Relaxed point defects in ZnIn2SnN4 (I-42m)

Each is one defect in a periodic cell, named by the atoms that it adds and removes. Nearby atoms may have rearranged, and its site needn't be the most stable one. Unless it was free, the lattice is the bulk crystal's, which may come from another functional.

One interstitial N atom (In16N33Sn8Zn8, charge -3), loosely relaxed in r2SCAN+rVV10:
65
Lattice="-9.7202 0 0 0 -9.7202 0 -4.8601 -4.8601 9.7635" pbc="T T T"
Zn -9.715 -9.716 0.013
Sn -2.424 -7.292 0.026
Zn -4.865 -4.865 0.016
Sn -7.285 -2.433 0.024
Sn -2.427 -2.433 0.182
N -0.972 -3.885 0.912
N -3.895 -0.961 0.891
N -6.112 -8.465 1.15
N -1.219 -8.534 1.174
N -8.451 -6.128 1.161
N -3.633 -6.048 1.172
N -6.045 -3.639 1.176
N -8.53 -1.225 1.17
N -2.48 -2.383 2.287
In -2.46 -9.856 2.428
In -7.285 -9.734 2.434
In -9.732 -7.288 2.441
In -4.844 -7.294 2.437
In -7.29 -4.848 2.442
In -2.401 -4.706 2.417
In -9.871 -2.458 2.415
In -4.723 -2.399 2.43
N -6.057 -10.946 3.725
N -3.63 -8.52 3.726
N -8.434 -8.442 3.716
N -10.948 -6.057 3.72
N -6.138 -6.146 3.718
N -8.52 -3.629 3.72
N -10.781 -10.801 3.896
N -3.78 -3.798 3.901
Zn -2.432 -2.428 4.74
Sn -4.874 -9.703 4.887
Zn -7.289 -7.292 4.923
Zn -2.424 -7.292 4.869
Sn -9.707 -4.87 4.881
Zn -7.284 -2.431 4.868
Sn -9.597 -9.612 4.952
Sn -4.968 -4.984 4.956
N -3.634 -10.945 5.997
N -10.943 -3.634 5.998
N -8.398 -10.888 6.074
N -6.08 -8.499 6.081
N -10.879 -8.409 6.062
N -3.689 -6.181 6.076
N -8.501 -6.078 6.076
N -6.17 -3.699 6.063
In -4.864 -12.2 7.237
In -9.711 -12.104 7.239
In -12.098 -9.714 7.236
In -12.193 -4.868 7.239
In -7.247 -9.705 7.437
In -9.702 -7.256 7.425
In -4.874 -7.333 7.437
In -7.324 -4.877 7.426
N -13.373 -13.381 8.576
N -8.546 -13.28 8.58
N -6.027 -11.033 8.577
N -10.919 -10.926 8.577
N -13.265 -8.551 8.577
N -11.016 -6.031 8.581
N -8.498 -8.5 8.683
N -6.081 -6.083 8.682
Zn -9.88 -14.416 9.621
Sn -12.148 -12.152 9.718
Zn -14.425 -9.874 9.653

One interstitial N atom (In16N33Sn8Zn8, charge +2, atomic moments summing to 0.7 μB), loosely relaxed in r2SCAN+rVV10:
65
Lattice="-9.7202 0 0 0 -9.7202 0 -4.8601 -4.8601 9.7635" pbc="T T T"
Zn -0.034 -9.689 0.015
Sn -2.454 -7.282 0.008
Zn -4.917 -4.848 0.006
Sn -7.311 -2.422 0.004
N -6.082 -8.501 1.147
N -8.491 -6.114 1.137
N -3.703 -6.065 1.139
N -8.516 -1.161 1.145
N -1.241 -8.502 1.158
N -10.243 -3.763 1.183
N -6.106 -3.641 1.16
N -1.717 -3.596 1.191
N -3.747 -1.144 1.191
In -9.741 -7.289 2.431
In -7.309 -4.871 2.434
In -7.27 -9.662 2.457
In -2.453 -9.698 2.457
In -4.907 -7.304 2.452
In -4.92 -2.426 2.468
In -2.671 -5.039 2.667
In -9.46 -2.19 2.708
N -6.117 -10.924 3.749
N -8.524 -8.484 3.73
N -3.674 -8.496 3.737
N -10.948 -6.093 3.749
N -6.117 -6.086 3.734
N -10.967 -10.92 3.761
N -8.47 -3.661 3.788
N -3.72 -3.622 3.79
Zn -7.281 -12.11 4.944
Zn -2.464 -12.149 4.907
Sn -9.737 -9.665 4.912
Sn -4.89 -9.709 4.9
Zn -7.322 -7.282 4.896
Zn -2.492 -7.304 4.907
Sn -4.948 -4.865 4.923
Sn -9.754 -4.848 4.902
N -8.529 -10.916 6.043
N -3.666 -10.937 6.034
N -10.994 -8.478 6.015
N -6.117 -8.488 6.039
N -8.529 -6.072 6.037
N -3.686 -6.075 6.036
N -10.974 -3.628 6.032
N -6.123 -3.612 6.051
In -4.87 -12.162 7.313
In -9.744 -12.138 7.318
In -12.143 -9.735 7.288
In -7.311 -9.703 7.332
In -9.808 -7.259 7.277
In -4.895 -7.293 7.324
In -12.189 -4.856 7.313
In -7.342 -4.811 7.301
N -13.399 -13.378 8.612
N -8.54 -13.355 8.622
N -10.947 -10.924 8.608
N -6.082 -10.923 8.617
N -13.359 -8.507 8.575
N -8.596 -8.501 8.578
N -10.967 -6.057 8.615
N -6.099 -6.04 8.606
Zn -14.326 -9.957 9.514
Sn -7.57 -7.058 9.582
Zn -9.792 -14.528 9.746
Sn -12.141 -12.181 9.733

One interstitial N atom (In16N33Sn8Zn8, charge -2, atomic moments summing to 0.8 μB), loosely relaxed in r2SCAN+rVV10:
65
Lattice="-9.7202 0 0 0 -9.7202 0 -4.8601 -4.8601 9.7635" pbc="T T T"
Zn -9.714 -9.715 0.014
Sn -2.429 -7.288 0.028
Zn -4.866 -4.867 0.017
Sn -7.289 -2.431 0.028
Sn -2.426 -2.435 0.114
N -3.88 -0.977 0.912
N -0.975 -3.884 0.951
N -6.119 -8.461 1.167
N -1.215 -8.528 1.171
N -8.454 -6.125 1.17
N -3.64 -6.051 1.174
N -6.05 -3.643 1.174
N -8.528 -1.219 1.171
N -2.458 -2.399 2.17
In -2.451 -9.837 2.416
In -7.286 -9.734 2.446
In -9.731 -7.287 2.447
In -4.847 -7.293 2.447
In -7.291 -4.849 2.449
In -2.408 -4.737 2.421
In -9.841 -2.451 2.419
In -4.739 -2.406 2.417
N -6.055 -10.951 3.725
N -8.451 -8.455 3.727
N -3.626 -8.522 3.726
N -10.948 -6.059 3.727
N -6.125 -6.129 3.73
N -8.518 -3.629 3.727
N -10.816 -10.825 3.875
N -3.751 -3.761 3.877
Zn -2.429 -2.425 4.782
Sn -4.867 -9.71 4.884
Sn -9.625 -9.632 4.946
Zn -7.291 -7.291 4.917
Zn -2.425 -7.291 4.87
Sn -4.947 -4.954 4.947
Sn -9.708 -4.869 4.885
Zn -7.285 -2.431 4.869
N -3.635 -10.941 6.013
N -10.94 -3.636 6.011
N -8.418 -10.901 6.065
N -6.078 -8.503 6.069
N -10.894 -8.424 6.063
N -3.677 -6.16 6.066
N -8.501 -6.08 6.074
N -6.155 -3.685 6.064
In -4.863 -12.19 7.258
In -9.712 -12.112 7.258
In -12.108 -9.715 7.259
In -12.186 -4.865 7.257
In -7.252 -9.713 7.408
In -9.709 -7.258 7.411
In -4.867 -7.328 7.406
In -7.322 -4.872 7.41
N -13.373 -13.378 8.586
N -8.538 -13.292 8.591
N -6.035 -11.012 8.591
N -10.921 -10.927 8.587
N -13.288 -8.543 8.591
N -11.008 -6.039 8.591
N -8.501 -8.511 8.663
N -6.07 -6.081 8.662
Zn -9.882 -14.417 9.648
Sn -12.149 -12.151 9.729
Zn -14.423 -9.875 9.663

One interstitial Sn atom (In16N32Sn9Zn8, charge +4), loosely relaxed in r2SCAN+rVV10:
65
Lattice="-9.7202 0 0 0 -9.7202 0 -4.8601 -4.8601 9.7635" pbc="T T T"
Zn -9.689 -9.708 0.005
Zn -4.719 -9.707 0.003
Zn -0.269 -4.865 0.025
Zn -7.557 -4.847 0.006
Sn -4.692 -4.848 0.009
Sn -2.335 -2.354 0.026
Sn -7.211 -7.539 0.061
N -6.087 -3.675 1.096
N -5.915 -8.579 1.211
N -1.143 -8.511 1.172
N -8.352 -6.142 1.2
N -3.542 -6.075 1.182
N -1.172 -3.606 1.188
N -3.606 -1.224 1.166
N -8.454 -1.137 1.178
In -7.215 -9.711 2.517
In -2.361 -9.738 2.464
In -9.687 -7.304 2.488
In -4.769 -7.325 2.513
In -2.334 -4.815 2.528
In -9.623 -2.412 2.455
In -4.802 -2.4 2.491
In -7.227 -4.913 2.701
N -10.853 -10.94 3.727
N -8.41 -8.462 3.74
N -10.858 -6.056 3.744
N -3.596 -3.629 3.735
N -6.031 -10.959 3.76
N -3.539 -8.516 3.757
N -5.941 -6.115 3.8
N -8.44 -3.604 3.771
Zn -12.079 -12.13 4.849
Sn -9.622 -9.717 4.847
Zn -7.218 -12.145 4.93
Sn -4.801 -9.72 4.871
Zn -12.075 -7.265 4.863
Zn -7.217 -7.292 4.914
Sn -9.661 -4.834 4.909
Sn -4.764 -4.844 4.932
N -3.582 -10.954 6.008
N -8.453 -10.93 6.044
N -6.002 -8.499 6.034
N -10.806 -8.447 5.972
N -3.55 -6.099 6.037
N -8.402 -6.046 6.02
N -10.894 -3.594 6.016
N -5.997 -3.619 6.048
In -12.086 -9.646 7.078
In -9.662 -12.155 7.286
In -4.764 -12.148 7.323
In -7.191 -9.744 7.254
In -4.826 -7.254 7.295
In -9.635 -7.235 7.262
In -12.073 -4.846 7.258
In -7.222 -4.823 7.312
N -13.308 -13.419 8.595
N -8.463 -13.333 8.605
N -6.031 -10.956 8.593
N -8.407 -8.485 8.592
N -13.207 -8.413 8.573
N -10.778 -5.98 8.565
N -6.007 -6.048 8.606
N -10.946 -10.877 8.68
Sn -12.074 -7.017 9.715
Sn -7.194 -12.209 9.75

One interstitial Sn atom (In16N32Sn9Zn8, charge +2), loosely relaxed in r2SCAN+rVV10:
65
Lattice="-9.7202 0 0 0 -9.7202 0 -4.8601 -4.8601 9.7635" pbc="T T T"
N -1.13 -8.409 1.024
N -3.722 -6.173 1.018
N -6.172 -3.725 1.016
N -8.41 -1.135 1.025
N -6.077 -8.505 1.118
N -8.508 -6.071 1.118
N -1.348 -3.511 1.456
N -3.472 -1.386 1.483
In -2.398 -9.378 2.348
In -5.206 -2.456 2.342
In -7.301 -9.656 2.426
In -9.654 -7.298 2.426
In -4.922 -7.28 2.42
In -2.46 -5.214 2.353
In -7.277 -4.923 2.422
In -9.37 -2.399 2.355
Sn -2.421 -2.449 3.081
N -10.689 -10.686 3.418
N -3.904 -3.898 3.402
N -6.138 -10.919 3.737
N -8.469 -8.469 3.735
N -3.658 -8.437 3.735
N -10.916 -6.142 3.742
N -6.109 -6.112 3.731
N -8.432 -3.662 3.74
Sn -4.87 -9.705 4.837
Sn -9.704 -4.87 4.843
Zn -7.287 -12.148 4.919
Sn -9.67 -9.668 4.898
Zn -12.149 -7.291 4.92
Zn -7.286 -7.29 4.867
Sn -4.911 -4.907 4.892
Zn -12.126 -12.142 5.615
N -8.498 -10.939 6.034
N -10.946 -8.501 6.036
N -6.079 -8.499 5.987
N -8.495 -6.081 5.989
N -3.639 -6.078 6.029
N -6.077 -3.634 6.034
N -3.703 -10.871 6.102
N -10.86 -3.712 6.123
In -7.283 -9.681 7.284
In -9.682 -7.287 7.284
In -4.897 -7.293 7.282
In -7.289 -4.897 7.285
In -9.648 -12.146 7.368
In -4.917 -12.149 7.358
In -12.151 -9.656 7.365
In -12.154 -4.924 7.359
N -13.36 -13.361 8.565
N -8.486 -13.446 8.608
N -10.941 -10.942 8.566
N -6.08 -10.853 8.603
N -13.453 -8.497 8.605
N -8.504 -8.506 8.616
N -10.86 -6.091 8.602
N -6.072 -6.075 8.618
Zn -9.809 -14.495 9.683
Sn -7.282 -12.15 9.653
Sn -12.155 -12.148 9.721
Zn -14.524 -9.778 9.725
Zn -9.729 -9.732 9.707
Sn -12.157 -7.292 9.651
Sn -7.283 -7.297 9.732
Zn -4.847 -4.85 9.708

One interstitial Sn atom (In16N32Sn9Zn8, charge +3, atomic moments summing to 0.7 μB), loosely relaxed in r2SCAN+rVV10:
65
Lattice="-9.7202 0 0 0 -9.7202 0 -4.8601 -4.8601 9.7635" pbc="T T T"
N -1.133 -8.415 1.027
N -3.724 -6.168 1.019
N -6.165 -3.724 1.023
N -8.412 -1.133 1.023
N -6.079 -8.5 1.117
N -8.508 -6.072 1.121
N -1.348 -3.509 1.459
N -3.471 -1.387 1.487
In -2.405 -9.375 2.348
In -2.453 -5.22 2.348
In -5.206 -2.453 2.345
In -7.298 -9.655 2.422
In -9.653 -7.302 2.424
In -4.922 -7.28 2.418
In -7.278 -4.924 2.421
In -9.36 -2.404 2.35
Sn -2.416 -2.449 3.072
N -10.71 -10.712 3.438
N -3.872 -3.875 3.429
N -6.139 -10.919 3.735
N -8.477 -8.484 3.736
N -3.659 -8.436 3.734
N -10.915 -6.145 3.74
N -6.095 -6.1 3.732
N -8.432 -3.662 3.74
Sn -4.876 -9.7 4.832
Sn -9.699 -4.877 4.837
Zn -7.287 -12.149 4.919
Sn -9.674 -9.674 4.907
Zn -12.149 -7.291 4.919
Zn -7.287 -7.288 4.863
Sn -4.904 -4.905 4.905
Zn -12.139 -12.146 5.655
N -8.497 -10.943 6.035
N -10.946 -8.502 6.036
N -6.081 -8.495 5.985
N -8.493 -6.083 5.986
N -3.636 -6.082 6.033
N -6.076 -3.632 6.033
N -3.707 -10.869 6.091
N -10.864 -3.713 6.103
In -7.283 -9.68 7.283
In -9.679 -7.288 7.281
In -4.897 -7.293 7.284
In -7.288 -4.898 7.281
In -9.651 -12.147 7.363
In -4.923 -12.146 7.359
In -12.154 -9.653 7.363
In -12.154 -4.926 7.358
N -13.359 -13.358 8.559
N -8.488 -13.445 8.602
N -10.943 -10.942 8.56
N -6.084 -10.854 8.605
N -13.45 -8.496 8.608
N -8.504 -8.505 8.616
N -10.859 -6.092 8.599
N -6.073 -6.075 8.618
Zn -9.816 -14.487 9.677
Sn -7.286 -12.153 9.654
Sn -12.157 -12.145 9.718
Zn -14.523 -9.78 9.725
Zn -9.732 -9.732 9.701
Sn -12.152 -7.291 9.654
Sn -7.285 -7.295 9.728
Zn -4.847 -4.847 9.703

One interstitial In atom (In17N32Sn8Zn8, charge +3), loosely relaxed in r2SCAN+rVV10:
65
Lattice="-9.7202 0 0 0 -9.7202 0 -4.8601 -4.8601 9.7635" pbc="T T T"
Zn -9.695 -9.708 0.003
Zn -4.729 -9.706 0.005
Sn -7.232 -7.531 0.034
Sn -2.327 -7.336 0.002
Zn -0.179 -4.855 0.018
Zn -7.411 -4.845 0.013
In -4.648 -4.844 0.009
Sn -2.331 -2.364 0.011
N -6.132 -3.627 1.14
N -5.941 -8.573 1.202
N -1.126 -8.514 1.173
N -8.373 -6.116 1.175
N -3.506 -6.12 1.219
N -1.162 -3.613 1.178
N -3.595 -1.219 1.162
N -8.477 -1.123 1.187
In -7.222 -9.71 2.516
In -2.358 -9.729 2.459
In -9.677 -7.296 2.484
In -4.773 -7.318 2.493
In -2.332 -4.831 2.506
In -9.639 -2.41 2.456
In -4.804 -2.409 2.471
In -7.241 -4.884 2.694
N -10.861 -10.933 3.737
N -8.415 -8.463 3.75
N -3.591 -3.633 3.725
N -6.033 -10.961 3.751
N -3.548 -8.516 3.75
N -10.852 -6.057 3.75
N -5.959 -6.11 3.786
N -8.46 -3.595 3.784
Zn -12.084 -2.416 4.849
Zn -7.225 -12.138 4.929
Sn -9.628 -9.714 4.863
Sn -4.805 -9.723 4.86
Zn -12.076 -7.272 4.856
Zn -7.219 -7.287 4.919
Sn -9.667 -4.833 4.92
Sn -4.767 -4.847 4.916
N -3.597 -10.962 5.995
N -10.825 -8.452 5.987
N -5.994 -8.498 6.026
N -3.553 -6.1 6.027
N -8.411 -6.047 6.026
N -10.895 -3.593 6.026
N -6.004 -3.626 6.037
N -8.45 -10.926 6.055
In -12.095 -9.678 7.093
In -9.664 -12.147 7.309
In -4.779 -12.149 7.318
In -7.188 -9.727 7.272
In -4.814 -7.264 7.298
In -9.639 -7.244 7.282
In -12.081 -4.849 7.26
In -7.22 -4.831 7.316
N -13.333 -13.433 8.585
N -8.451 -13.337 8.613
N -10.987 -10.927 8.643
N -6.017 -10.945 8.601
N -13.228 -8.444 8.603
N -8.366 -8.44 8.552
N -10.801 -5.985 8.574
N -5.99 -6.047 8.603
Sn -12.091 -7.024 9.741

N in place of one Zn atom (In16N33Sn8Zn7, charge +1), loosely relaxed in r2SCAN+rVV10:
64
Lattice="-9.7202 0 0 0 -9.7202 0 -4.8601 -4.8601 9.7635" pbc="T T T"
Sn -7.219 -2.458 0.026
Sn -2.531 -2.499 0.115
N -1.049 -0.31 0.389
N -1.267 -8.798 0.784
N -6.056 -8.481 1.137
N -8.558 -6.105 1.124
N -3.564 -6.12 1.133
N -6.005 -3.741 1.147
N -1.21 -3.653 1.164
N -3.741 -1.224 1.192
N -8.301 -1.349 1.275
In -7.244 -9.716 2.423
In -9.667 -7.347 2.426
In -4.853 -7.275 2.409
In -7.305 -4.878 2.419
In -9.682 -2.401 2.407
In -2.41 -4.885 2.458
In -4.938 -2.464 2.505
In -2.54 -9.835 2.559
N -10.923 -10.959 3.732
N -8.485 -8.52 3.724
N -3.635 -8.458 3.731
N -10.921 -6.156 3.695
N -6.075 -6.091 3.709
N -8.495 -3.666 3.72
N -3.638 -3.669 3.728
N -6.06 -10.895 3.793
Zn -7.306 -12.136 4.856
Sn -9.726 -9.716 4.877
Sn -4.853 -9.673 4.92
Zn -12.146 -7.29 4.904
Zn -7.275 -7.271 4.865
Sn -9.703 -4.89 4.852
Sn -4.873 -4.872 4.877
Zn -2.438 -2.457 4.884
N -8.507 -10.934 6.017
N -3.609 -10.9 6.009
N -10.938 -8.488 6.027
N -8.463 -6.088 6.037
N -10.949 -3.689 5.968
N -6.07 -3.613 6.001
N -6.067 -8.414 6.081
N -3.656 -6.072 6.06
In -9.817 -12.118 7.246
In -4.812 -12.15 7.294
In -12.147 -9.704 7.333
In -7.288 -9.709 7.28
In -9.712 -7.283 7.306
In -7.352 -4.736 7.261
In -4.79 -7.274 7.374
In -12.137 -4.855 7.351
N -13.276 -13.278 8.511
N -8.633 -13.347 8.543
N -10.904 -10.879 8.617
N -6.059 -10.916 8.554
N -8.482 -8.499 8.587
N -10.907 -6.096 8.599
N -13.379 -8.502 8.655
N -6.217 -5.673 8.958
Sn -7.352 -12.131 9.583
Sn -12.143 -12.152 9.726
Zn -9.686 -9.753 9.758
Zn -4.888 -9.726 9.762
Zn -9.766 -4.855 9.752

N in place of one Zn atom (In16N33Sn8Zn7, charge +3), loosely relaxed in r2SCAN+rVV10:
64
Lattice="-9.7202 0 0 0 -9.7202 0 -4.8601 -4.8601 9.7635" pbc="T T T"
Zn -0.026 -4.897 0.011
Zn -4.908 -0.016 0.008
Sn -2.466 -2.461 0.122
N -0.378 -0.364 0.342
N -0.955 -8.99 0.931
N -9.015 -0.948 0.931
N -6.113 -8.527 1.121
N -8.536 -6.102 1.121
N -3.592 -6.146 1.124
N -6.158 -3.583 1.126
N -1.205 -3.68 1.183
N -3.688 -1.197 1.177
In -7.352 -9.641 2.423
In -9.647 -7.34 2.423
In -4.89 -7.302 2.402
In -7.309 -4.88 2.406
In -2.498 -9.802 2.536
In -2.439 -4.921 2.467
In -9.81 -2.494 2.542
In -4.926 -2.432 2.465
N -6.154 -10.897 3.695
N -3.642 -8.467 3.705
N -10.903 -6.154 3.697
N -6.095 -6.091 3.697
N -3.657 -3.654 3.699
N -8.472 -3.639 3.71
N -10.937 -10.929 3.774
N -8.509 -8.503 3.774
Zn -7.304 -12.131 4.894
Sn -9.721 -9.709 4.937
Sn -4.903 -9.674 4.868
Zn -12.148 -7.297 4.894
Zn -7.284 -7.265 4.897
Sn -9.685 -4.894 4.868
Sn -4.882 -4.872 4.857
Zn -2.468 -2.456 4.898
N -3.662 -10.903 5.967
N -3.647 -6.07 6.018
N -10.916 -3.657 5.965
N -6.077 -3.635 6.014
N -8.49 -10.938 6.056
N -10.949 -8.478 6.056
N -6.087 -8.439 6.08
N -8.454 -6.078 6.085
In -9.755 -12.15 7.298
In -4.83 -12.144 7.29
In -12.161 -9.744 7.301
In -7.282 -9.718 7.336
In -9.728 -7.275 7.339
In -4.805 -7.257 7.328
In -12.157 -4.819 7.29
In -7.268 -4.791 7.328
N -13.282 -13.271 8.486
N -8.554 -13.417 8.604
N -6.065 -10.965 8.613
N -10.886 -10.877 8.618
N -13.429 -8.543 8.606
N -8.463 -8.456 8.626
N -10.977 -6.058 8.615
N -5.861 -5.848 9.031
Sn -7.293 -12.212 9.666
Sn -12.155 -12.144 9.697
Zn -9.711 -9.701 9.738
Sn -12.223 -7.285 9.666

N in place of one Zn atom (In16N33Sn8Zn7, charge -1), loosely relaxed in r2SCAN+rVV10:
64
Lattice="-9.7202 0 0 0 -9.7202 0 -4.8601 -4.8601 9.7635" pbc="T T T"
Zn -4.879 -9.704 0.001
Sn -7.247 -2.438 0.057
Sn -2.44 -2.403 0.107
N -1.242 -8.801 0.842
N -8.476 -6.142 1.034
N -6.055 -8.476 1.134
N -3.594 -6.075 1.154
N -6.006 -3.702 1.164
N -1.178 -3.641 1.165
N -3.716 -1.212 1.199
N -8.358 -1.331 1.302
In -9.659 -7.405 2.274
In -7.231 -9.715 2.428
In -4.851 -7.286 2.413
In -7.283 -4.934 2.381
In -2.392 -4.87 2.449
In -2.446 -9.789 2.47
In -9.652 -2.446 2.477
In -4.901 -2.448 2.51
N -10.88 -6.18 3.623
N -10.911 -10.948 3.742
N -8.481 -8.491 3.697
N -3.581 -8.464 3.71
N -6.047 -6.084 3.726
N -8.459 -3.721 3.74
N -3.611 -3.653 3.736
N -6.032 -10.881 3.802
Sn -9.716 -4.933 4.846
Zn -7.274 -12.136 4.862
Sn -9.707 -9.683 4.869
Sn -4.805 -9.656 4.931
Zn -12.119 -7.256 4.894
Zn -7.264 -7.283 4.863
Sn -4.84 -4.861 4.89
Zn -12.134 -2.441 4.903
N -8.47 -10.904 6.007
N -10.926 -8.474 6.032
N -8.484 -6.12 6.03
N -10.923 -3.696 5.99
N -6.057 -3.615 6.016
N -3.605 -10.919 6.052
N -6.013 -8.385 6.092
N -3.589 -6.013 6.082
In -7.345 -4.789 7.242
In -9.762 -12.111 7.252
In -7.249 -9.676 7.297
In -9.732 -7.268 7.347
In -4.78 -12.204 7.37
In -12.129 -9.691 7.354
In -4.805 -7.152 7.43
In -12.21 -4.723 7.484
N -8.564 -13.356 8.553
N -6.058 -10.929 8.577
N -10.827 -10.835 8.608
N -13.369 -8.469 8.639
N -8.427 -8.435 8.61
N -10.94 -6.065 8.627
N -6.108 -5.773 8.843
N -14.107 -13.828 8.956
Sn -12.146 -12.274 9.548
N -5.447 -14.416 9.559
Sn -7.345 -12.122 9.659
Zn -14.567 -9.727 9.747
Zn -9.651 -9.696 9.755

N in place of one Zn atom (In16N33Sn8Zn7, charge +2, atomic moments summing to 0.8 μB), loosely relaxed in r2SCAN+rVV10:
64
Lattice="-9.7202 0 0 0 -9.7202 0 -4.8601 -4.8601 9.7635" pbc="T T T"
Zn -0.027 -4.887 0.01
Zn -4.899 -0.016 0.011
Sn -2.461 -2.454 0.128
N -0.318 -0.302 0.274
N -1.004 -8.967 0.985
N -8.956 -0.988 0.968
N -6.111 -8.519 1.117
N -3.581 -6.151 1.123
N -8.536 -6.104 1.118
N -6.171 -3.578 1.123
N -1.21 -3.686 1.192
N -3.704 -1.21 1.187
In -7.374 -9.656 2.389
In -9.668 -7.368 2.392
In -4.884 -7.307 2.396
In -7.321 -4.88 2.4
In -2.479 -9.805 2.518
In -2.433 -4.919 2.469
In -9.793 -2.46 2.513
In -4.935 -2.434 2.467
N -6.166 -10.89 3.694
N -3.642 -8.477 3.703
N -10.897 -6.162 3.695
N -6.097 -6.092 3.688
N -3.663 -3.656 3.704
N -8.481 -3.637 3.708
N -10.943 -10.943 3.79
N -8.513 -8.508 3.763
Zn -7.31 -12.137 4.891
Sn -9.724 -9.715 4.933
Sn -4.909 -9.667 4.867
Zn -12.15 -7.3 4.888
Zn -7.292 -7.275 4.884
Sn -9.679 -4.897 4.866
Sn -4.886 -4.878 4.855
Zn -2.462 -2.454 4.892
N -3.664 -10.894 5.971
N -3.651 -6.075 6.016
N -10.911 -3.661 5.973
N -6.081 -3.638 6.012
N -8.49 -10.935 6.062
N -10.943 -8.477 6.058
N -6.089 -8.433 6.087
N -8.447 -6.077 6.091
In -9.738 -12.161 7.308
In -4.831 -12.14 7.278
In -12.169 -9.723 7.307
In -7.283 -9.716 7.345
In -9.727 -7.273 7.348
In -12.155 -4.823 7.284
In -4.828 -7.232 7.354
In -7.242 -4.812 7.353
N -13.298 -13.285 8.489
N -8.533 -13.416 8.615
N -6.06 -10.961 8.609
N -10.893 -10.882 8.608
N -13.427 -8.523 8.614
N -8.469 -8.462 8.635
N -10.975 -6.054 8.612
N -5.89 -5.88 9.004
Sn -7.253 -12.23 9.689
Sn -12.158 -12.145 9.691
Zn -9.712 -9.698 9.737
Sn -12.246 -7.243 9.69

N in place of one Sn atom (In16N33Sn7Zn8, charge +1), loosely relaxed in r2SCAN+rVV10:
64
Lattice="-9.7202 0 0 0 -9.7202 0 -4.8601 -4.8601 9.7635" pbc="T T T"
Sn -7.308 -7.305 0.006
Zn -4.863 -4.855 0.019
Sn -7.286 -2.43 0.004
Sn -2.407 -2.409 0.009
Zn -0.009 -0.001 0.001
N -6.033 -8.55 1.072
N -8.548 -6.031 1.074
N -1.206 -8.501 1.152
N -3.641 -6.06 1.154
N -6.065 -3.637 1.16
N -1.161 -3.556 1.22
N -8.512 -1.201 1.153
N -3.562 -1.165 1.214
In -4.89 -7.301 2.401
In -7.308 -4.885 2.405
In -2.406 -4.843 2.422
In -4.845 -2.405 2.423
In -7.323 -9.66 2.464
In -9.667 -7.32 2.466
In -2.341 -9.657 2.557
In -9.661 -2.33 2.564
N -6.102 -10.954 3.721
N -3.689 -8.517 3.734
N -8.384 -8.382 3.662
N -10.956 -6.099 3.72
N -6.031 -6.028 3.702
N -8.52 -3.681 3.74
N -3.585 -3.585 3.722
N -10.705 -10.69 4.146
Zn -2.497 -7.268 4.744
Zn -7.257 -2.504 4.74
Zn -7.283 -7.278 4.798
Sn -4.907 -9.733 4.881
Sn -9.741 -4.901 4.881
Sn -4.826 -4.829 4.855
Zn -12.192 -12.186 4.981
N -10.085 -10.067 5.236
N -8.998 -10.684 5.799
N -10.692 -8.973 5.798
N -3.667 -10.948 6.029
N -6.121 -8.505 6.012
N -8.514 -6.111 6.018
N -3.622 -6.103 6.008
N -10.955 -3.662 6.029
N -6.102 -3.626 6.007
In -7.431 -9.686 7.206
In -9.686 -7.42 7.215
In -9.782 -12.178 7.329
In -4.901 -12.151 7.339
In -12.181 -9.783 7.332
In -4.886 -7.297 7.289
In -12.153 -4.898 7.341
In -7.296 -4.883 7.292
N -6.165 -10.88 8.533
N -10.885 -6.165 8.538
N -13.379 -13.378 8.592
N -8.492 -13.346 8.556
N -10.929 -10.928 8.615
N -13.343 -8.488 8.556
N -8.509 -8.51 8.634
N -6.065 -6.067 8.59
Zn -4.89 -9.671 9.731
Zn -9.673 -4.887 9.731
Sn -7.295 -12.139 9.759

N in place of one Sn atom (In16N33Sn7Zn8, charge -1), loosely relaxed in r2SCAN+rVV10:
64
Lattice="-9.7202 0 0 0 -9.7202 0 -4.8601 -4.8601 9.7635" pbc="T T T"
Zn -4.815 -9.707 0.03
Zn -0.015 -9.717 0.007
N -6.043 -8.511 1.118
N -3.66 -6.06 1.143
N -8.551 -6.048 1.076
N -6.056 -3.64 1.14
N -1.21 -8.495 1.157
N -1.226 -3.624 1.171
N -8.528 -1.217 1.159
N -3.534 -1.161 1.237
In -4.855 -7.312 2.438
In -7.272 -4.922 2.383
In -2.443 -4.857 2.441
In -4.844 -2.398 2.416
In -7.326 -9.681 2.456
In -9.681 -7.314 2.488
In -9.662 -2.48 2.456
In -2.257 -9.693 2.607
N -6.101 -10.957 3.719
N -3.638 -8.528 3.737
N -8.366 -8.385 3.657
N -10.97 -6.083 3.708
N -6.027 -6.047 3.712
N -8.488 -3.732 3.701
N -3.61 -3.585 3.728
N -10.573 -10.905 4.052
Zn -7.296 -7.282 4.836
Zn -7.308 -2.491 4.762
N -9.731 -10.216 4.868
Sn -4.867 -9.747 4.873
Zn -12.164 -7.28 4.915
Sn -9.728 -4.92 4.872
Sn -4.871 -4.798 4.872
Zn -12.156 -2.495 4.98
N -8.881 -10.91 5.68
N -3.629 -10.957 6.024
N -6.095 -8.526 6.007
N -8.481 -6.079 6.039
N -3.71 -6.036 6.035
N -10.965 -3.724 6.038
N -6.124 -3.579 6.016
N -11.088 -8.374 6.098
In -7.48 -9.697 7.133
In -9.794 -12.194 7.29
In -4.887 -12.12 7.33
In -12.129 -9.677 7.289
In -9.77 -7.31 7.265
In -4.876 -7.312 7.308
In -7.29 -4.851 7.308
In -12.176 -4.92 7.363
N -6.198 -10.881 8.504
N -13.393 -13.362 8.604
N -8.508 -13.338 8.575
N -10.929 -10.935 8.584
N -13.41 -8.511 8.63
N -8.52 -8.497 8.588
N -6.074 -6.063 8.598
N -10.897 -6.048 8.67
Zn -9.72 -9.715 9.737
Zn -4.917 -9.708 9.725
Sn -12.156 -12.154 9.759
Sn -7.3 -12.132 9.754
Sn -12.157 -7.292 9.75
Sn -7.291 -7.276 9.753
